Relaxed crystal structures

Ca3SiSe5 (P42/mcm), relaxed in r2SCAN:
{"group": "P4_2/mcm", "cell": {"a": 6.231, "c": 13.452}, "sites": [["Ca", "2b", 0, 0, 0.25], ["Ca", "4f", 0, 0.5, 0], ["Si", "2d", 0.5, 0.5, 0.25], ["Se", "2a", 0, 0, 0], ["Se", "8o", 0.2945, 0.2945, 0.1498]]}

Ca3SiSe5 (Pnma), relaxed in r2SCAN:
{"group": "Pnma", "cell": {"a": 12.154, "b": 8.85, "c": 8.602}, "sites": [["Ca", "8d", 0.3037, -0.014, 0.0817], ["Ca", "4c", -0.005, 0.25, 0.1193], ["Si", "4c", 0.8966, 0.25, 0.6937], ["Se", "8d", 0.934, 0.0534, 0.8467], ["Se", "4c", 0.7128, 0.25, 0.6423], ["Se", "4c", 0.0064, 0.25, 0.4839], ["Se", "4c", 0.2667, 0.25, 0.3131]]}

Ca3SiSe5 (Pnma), relaxed in r2SCAN:
{"group": "Pnma", "cell": {"a": 7.009, "b": 9.247, "c": 15.946}, "sites": [["Ca", "4c", 0.2605, 0.25, 0.3989], ["Ca", "8d", 0.2337, 0.0259, 0.1744], ["Si", "4c", 0.7975, 0.25, 0.5846], ["Se", "4c", 0.1261, 0.25, 0.5816], ["Se", "8d", 0.6825, 0.0535, 0.6522], ["Se", "4c", 0.6761, 0.25, 0.4534], ["Se", "4c", -0.0069, 0.25, 0.26]]}

Ca3SiSe5 (P-1), relaxed in r2SCAN:
{"group": "P-1", "cell": {"a": 18.226, "b": 8.409, "c": 7.987, "alpha": 104.46, "beta": 120.35, "gamma": 84.25}, "sites": [["Ca", "2i", 0.1924, 0.7166, 0.0186], ["Ca", "2i", 0.3865, 0.8782, -0.0323], ["Ca", "2i", 0.3751, 0.394, 0.0602], ["Ca", "2i", 0.6795, 0.7117, 0.4844], ["Ca", "2i", 0.1163, 0.0967, 0.5111], ["Ca", "2i", 0.1035, 0.5708, 0.4409], ["Si", "2i", 0.0542, 0.2012, 0.8959], ["Si", "2i", 0.5888, 0.235, 0.5763], ["Se", "2i", 0.1323, 0.2638, 0.2331], ["Se", "2i", 0.9124, 0.2079, 0.7869], ["Se", "2i", 0.0794, 0.9435, 0.7582], ["Se", "2i", 0.0818, 0.3888, 0.7621], ["Se", "2i", 0.5112, 0.1682, 0.2394], ["Se", "2i", 0.5072, 0.3218, 0.7257], ["Se", "2i", 0.6716, 0.036, 0.73], ["Se", "2i", 0.6858, 0.4434, 0.6755], ["Se", "2i", 0.7062, 0.8826, 0.2532], ["Se", "2i", 0.7313, 0.4097, 0.2337]]}

Ca3SiSe5 (P21), relaxed in r2SCAN:
{"group": "P2_1", "cell": {"a": 37.397, "b": 6.318, "c": 8.608, "beta": 87.17}, "sites": [["Ca", "2a", 0.0089, 0.9761, 0.2472], ["Ca", "2a", 0.0972, 0.4971, 0.9793], ["Ca", "2a", 0.0959, 0.4966, 0.478], ["Ca", "2a", 0.1832, 0.0182, 0.7076], ["Ca", "2a", 0.2031, 0.5171, 0.213], ["Ca", "2a", 0.2824, 0.0049, 0.9351], ["Ca", "2a", 0.2943, -0.01, 0.4472], ["Ca", "2a", 0.3704, 0.7349, 0.9158], ["Ca", "2a", 0.4185, 0.2386, 0.1481], ["Ca", "2a", 0.4178, 0.2702, 0.6361], ["Ca", "2a", 0.474, 0.762, 0.8797], ["Ca", "2a", 0.4709, 0.7574, 0.3832], ["Si", "2a", 0.0605, 0.898, 0.7368], ["Si", "2a", 0.1326, 0.0952, 0.2213], ["Si", "2a", 0.2532, 0.5993, 0.7], ["Si", "2a", 0.3243, 0.3876, 0.1852], ["Se", "2a", 0.0604, 0.2523, 0.7377], ["Se", "2a", 0.0751, 0.2202, 0.232], ["Se", "2a", 0.0311, 0.758, 0.5341], ["Se", "2a", 0.0318, 0.7559, 0.953], ["Se", "2a", 0.1333, 0.7408, 0.2227], ["Se", "2a", 0.1179, 0.7707, 0.7233], ["Se", "2a", 0.1623, 0.2369, 0.0077], ["Se", "2a", 0.1611, 0.2383, 0.4256], ["Se", "2a", 0.2519, 0.2447, 0.6877], ["Se", "2a", 0.2677, 0.2507, 0.2059], ["Se", "2a", 0.2266, 0.7454, 0.4925], ["Se", "2a", 0.2209, 0.7295, 0.9111], ["Se", "2a", 0.318, 0.7404, 0.1719], ["Se", "2a", 0.3112, 0.7142, 0.6949], ["Se", "2a", 0.3533, 0.26, 0.9533], ["Se", "2a", 0.3564, 0.2682, 0.3834], ["Se", "2a", 0.4225, 0.7525, 0.1373], ["Se", "2a", 0.4179, 0.768, 0.6501], ["Se", "2a", 0.47, 0.261, 0.8758], ["Se", "2a", 0.4711, 0.2577, 0.3862]]}

Ca3SiSe5 (R-3m), relaxed in r2SCAN:
{"group": "R-3m", "cell": {"a": 8.386, "c": 48.327}, "sites": [["Ca", "3a", 0, 0, 0], ["Ca", "9e", 0.5, 0, 0], ["Ca", "6c", 0, 0, 0.1295], ["Ca", "18h", 0.499, 0.501, 0.1317], ["Si", "6c", "1/3", "2/3", 0.0806], ["Si", "6c", "2/3", "1/3", 0.0508], ["Se", "6c", "1/3", "2/3", 0.0341], ["Se", "6c", "2/3", "1/3", 0.0976], ["Se", "18h", 0.1831, 0.8169, 0.0956], ["Se", "18h", 0.8177, 0.1823, 0.0359], ["Se", "3b", 0, 0, 0.5], ["Se", "9d", 0.5, 0, 0.5]]}

Ca3SiSe5 (Pmn21), relaxed in r2SCAN:
{"group": "Pmn2_1", "cell": {"a": 8.434, "b": 35.34, "c": 6.753}, "sites": [["Ca", "2a", 0, 0.0084, 0.99], ["Ca", "4b", 0.2499, 0.0996, 0.5069], ["Ca", "2a", 0.5, 0.1907, 0.0249], ["Ca", "2a", 0, 0.2079, 0.5231], ["Ca", "4b", 0.2478, 0.2971, 0.002], ["Ca", "2a", 0.5, 0.3987, 0.517], ["Ca", "2a", 0, 0.4053, 0.9889], ["Ca", "2a", 0.5, 0.403, 1.0108], ["Ca", "4b", 0.2577, 0.5027, 0.0079], ["Si", "2a", 0.5, 0.063, 0.9097], ["Si", "2a", 0, 0.1363, 0.1039], ["Si", "2a", 0.5, 0.2627, 0.6034], ["Si", "2a", 0, 0.334, 0.4057], ["Se", "2a", 0.5, 0.0628, 0.2467], ["Se", "2a", 0, 0.0765, 0.2344], ["Se", "4b", 0.288, 0.0325, 0.7692], ["Se", "2a", 0, 0.1367, 0.7668], ["Se", "2a", 0.5, 0.1228, 0.779], ["Se", "4b", 0.2119, 0.1667, 0.2445], ["Se", "2a", 0.5, 0.262, 0.2676], ["Se", "2a", 0, 0.2744, 0.2711], ["Se", "4b", 0.29, 0.2313, 0.7417], ["Se", "2a", 0, 0.3317, 0.7397], ["Se", "2a", 0.5, 0.3234, 0.7371], ["Se", "4b", 0.221, 0.3631, 0.268], ["Se", "4b", 0.2628, 0.4309, 0.7657], ["Se", "2a", 0, 0.4694, 0.2427], ["Se", "2a", 0.5, 0.4649, 0.2647]]}

Ca3SiSe5 (P21), relaxed in r2SCAN:
{"group": "P2_1", "cell": {"a": 37.894, "b": 6.412, "c": 8.515, "beta": 86.8}, "sites": [["Ca", "2a", 0.0085, 0.98, 0.2479], ["Ca", "2a", 0.0952, 0.4982, 0.9767], ["Ca", "2a", 0.0952, 0.4982, 0.4761], ["Ca", "2a", 0.1815, 0.0192, 0.705], ["Ca", "2a", 0.1993, 0.5119, 0.2005], ["Ca", "2a", 0.2849, -0.005, 0.9378], ["Ca", "2a", 0.2849, -0.005, 0.4208], ["Ca", "2a", 0.3704, 0.5514, 0.6574], ["Ca", "2a", 0.421, 0.1302, 0.9043], ["Ca", "2a", 0.421, 0.1302, 0.3833], ["Ca", "2a", 0.4702, 0.6559, 0.1327], ["Ca", "2a", 0.4734, 0.6678, 0.6297], ["Si", "2a", 0.0599, 0.9003, 0.7351], ["Si", "2a", 0.1303, 0.0943, 0.2176], ["Si", "2a", 0.2483, 0.5949, 0.6884], ["Si", "2a", 0.3236, 0.4149, 0.1695], ["Se", "2a", 0.0594, 0.2506, 0.7353], ["Se", "2a", 0.0738, 0.221, 0.2317], ["Se", "2a", 0.0313, 0.7585, 0.5311], ["Se", "2a", 0.0313, 0.7585, 0.9533], ["Se", "2a", 0.1313, 0.7442, 0.2174], ["Se", "2a", 0.1165, 0.7741, 0.7211], ["Se", "2a", 0.159, 0.2372, -0.0001], ["Se", "2a", 0.159, 0.2372, 0.4212], ["Se", "2a", 0.2496, 0.2461, 0.6881], ["Se", "2a", 0.2667, 0.2865, 0.1838], ["Se", "2a", 0.2203, 0.738, 0.4836], ["Se", "2a", 0.2204, 0.738, 0.907], ["Se", "2a", 0.3263, 0.7595, 0.1691], ["Se", "2a", 0.3041, 0.7365, 0.6745], ["Se", "2a", 0.3478, 0.2646, 0.9369], ["Se", "2a", 0.3479, 0.2642, 0.3901], ["Se", "2a", 0.421, 0.6767, 0.8843], ["Se", "2a", 0.421, 0.6757, 0.403], ["Se", "2a", 0.4723, 0.1649, 0.1298], ["Se", "2a", 0.4696, 0.1736, 0.6333]]}

Ca3SiSe5 (P21/m), relaxed in r2SCAN:
{"group": "P2_1/m", "cell": {"a": 15.24, "b": 8.414, "c": 15.773, "beta": 87.15}, "sites": [["Ca", "2a", 0, 0, 0], ["Ca", "2c", 0, 0, 0.5], ["Ca", "2e", 0.2839, 0.75, 0.5955], ["Ca", "2e", 0.1004, 0.25, 0.2154], ["Ca", "4f", 0.3933, 0.0047, 0.7975], ["Ca", "2e", 0.4751, 0.25, 0.008], ["Ca", "2e", 0.2937, 0.75, 0.0921], ["Ca", "2e", 0.1101, 0.25, 0.7185], ["Ca", "4f", 0.3907, -0.0003, 0.2957], ["Ca", "2e", 0.4902, 0.25, 0.5095], ["Si", "2e", 0.2688, 0.25, 0.4544], ["Si", "2e", 0.1218, 0.75, 0.3461], ["Si", "2e", 0.1913, 0.25, 0.9919], ["Si", "2e", 0.1989, 0.75, 0.8137], ["Se", "2e", 0.1388, 0.25, 0.5282], ["Se", "2e", 0.2553, 0.75, 0.2772], ["Se", "2e", 0.2594, 0.25, 0.312], ["Se", "2e", 0.1304, 0.75, 0.491], ["Se", "4f", 0.3515, 0.0261, 0.486], ["Se", "4f", 0.0373, 0.5354, 0.3147], ["Se", "2e", 0.3195, 0.25, 0.9138], ["Se", "2e", 0.064, 0.75, 0.8786], ["Se", "2e", 0.0791, 0.25, 0.9001], ["Se", "2e", 0.3128, 0.75, 0.9041], ["Se", "4f", 0.1705, 0.0357, 0.0798], ["Se", "4f", 0.2196, 0.5361, 0.7255], ["Se", "4f", 0.4393, -0.0191, 0.116], ["Se", "2e", 0.537, 0.25, 0.3266], ["Se", "2e", 0.5227, 0.75, 0.3138]]}

Ca3SiSe5 (R3m), relaxed in r2SCAN:
{"group": "R3m", "cell": {"a": 9.137, "c": 32.091}, "sites": [["Ca", "9b", 0.1481, 0.8519, 0], ["Ca", "9b", 0.1659, 0.8341, 0.7762], ["Ca", "9b", 0.1856, 0.8144, 0.5531], ["Si", "3a", 0, 0, 0.2242], ["Si", "3a", 0, 0, 0.4355], ["Si", "3a", 0, 0, 0.6571], ["Se", "3a", 0, 0, 0.0583], ["Se", "3a", 0, 0, 0.1543], ["Se", "3a", 0, 0, 0.3639], ["Se", "3a", 0, 0, 0.5852], ["Se", "3a", 0, 0, 0.8264], ["Se", "3a", 0, 0, 0.9437], ["Se", "9b", 0.1319, 0.8681, 0.6844], ["Se", "9b", 0.1343, 0.8657, 0.4607], ["Se", "9b", 0.1983, 0.8017, 0.9132]]}

Ca3SiSe5 (C2), relaxed in r2SCAN:
{"group": "C2", "cell": {"a": 15.417, "b": 9.301, "c": 11.691, "beta": 64.35}, "sites": [["Ca", "2a", 0, 0.5, 0], ["Ca", "4c", 0.7486, 0.1455, 0.0289], ["Ca", "4c", 0.7048, -0.1105, 0.3088], ["Ca", "4c", 0.9793, 0.1902, 0.2985], ["Ca", "4c", 0.9498, 0.6533, 0.3759], ["Si", "2a", 0, -0.0941, 0], ["Si", "4c", 0.7898, -0.0847, 0.6417], ["Se", "4c", 0.6319, -0.1149, 0.1082], ["Se", "2b", 0, 0.3827, 0.5], ["Se", "4c", 0.8465, -0.0573, 0.4288], ["Se", "4c", 0.6277, -0.0714, 0.7303], ["Se", "4c", 0.8301, 0.0891, 0.7451], ["Se", "4c", 0.8497, 0.6969, 0.6608], ["Se", "4c", 0.0542, 0.7605, 0.1095], ["Se", "4c", 0.8824, 0.0508, 0.1329]]}

Ca3SiSe5 (Pbcm), relaxed in r2SCAN:
{"group": "Pbcm", "cell": {"a": 28.642, "b": 5.904, "c": 5.894}, "sites": [["Ca", "4d", 0.0516, 0.0004, 0.25], ["Ca", "4d", 0.1566, 0.5011, 0.25], ["Ca", "4d", 0.2566, 0.0033, 0.25], ["Si", "4c", 0.4088, 0.25, 0], ["Se", "4d", 0.0522, 0.5004, 0.25], ["Se", "4d", 0.1551, 0.0011, 0.25], ["Se", "4d", 0.2616, 0.5035, 0.25], ["Se", "4d", 0.3686, 0.0262, 0.25], ["Se", "4d", 0.4516, 0.4593, 0.25]]}

Ca3SiSe5 (Pbcm), relaxed in r2SCAN:
{"group": "Pbcm", "cell": {"a": 56.879, "b": 5.923, "c": 5.903}, "sites": [["Ca", "4d", 0.0261, 0.5, 0.25], ["Ca", "4d", 0.0783, 0, 0.25], ["Ca", "4d", 0.1306, 0.5001, 0.25], ["Ca", "4d", 0.1827, 0.0003, 0.25], ["Ca", "4d", 0.2355, 0.5011, 0.25], ["Ca", "4d", 0.2858, 0.0032, 0.25], ["Si", "4c", 0.3623, 0.25, 0], ["Si", "4c", 0.5459, 0.25, 0], ["Se", "4d", 0.0261, 0, 0.25], ["Se", "4d", 0.0784, 0.5, 0.25], ["Se", "4d", 0.1305, 0.0001, 0.25], ["Se", "4d", 0.1829, 0.5003, 0.25], ["Se", "4d", 0.2347, 0.0011, 0.25], ["Se", "4d", 0.2883, 0.5035, 0.25], ["Se", "4d", 0.3422, 0.0266, 0.25], ["Se", "4d", 0.3838, 0.4588, 0.25], ["Se", "4d", 0.4325, 0.9598, 0.25], ["Se", "4d", 0.4756, 0.5401, 0.25]]}
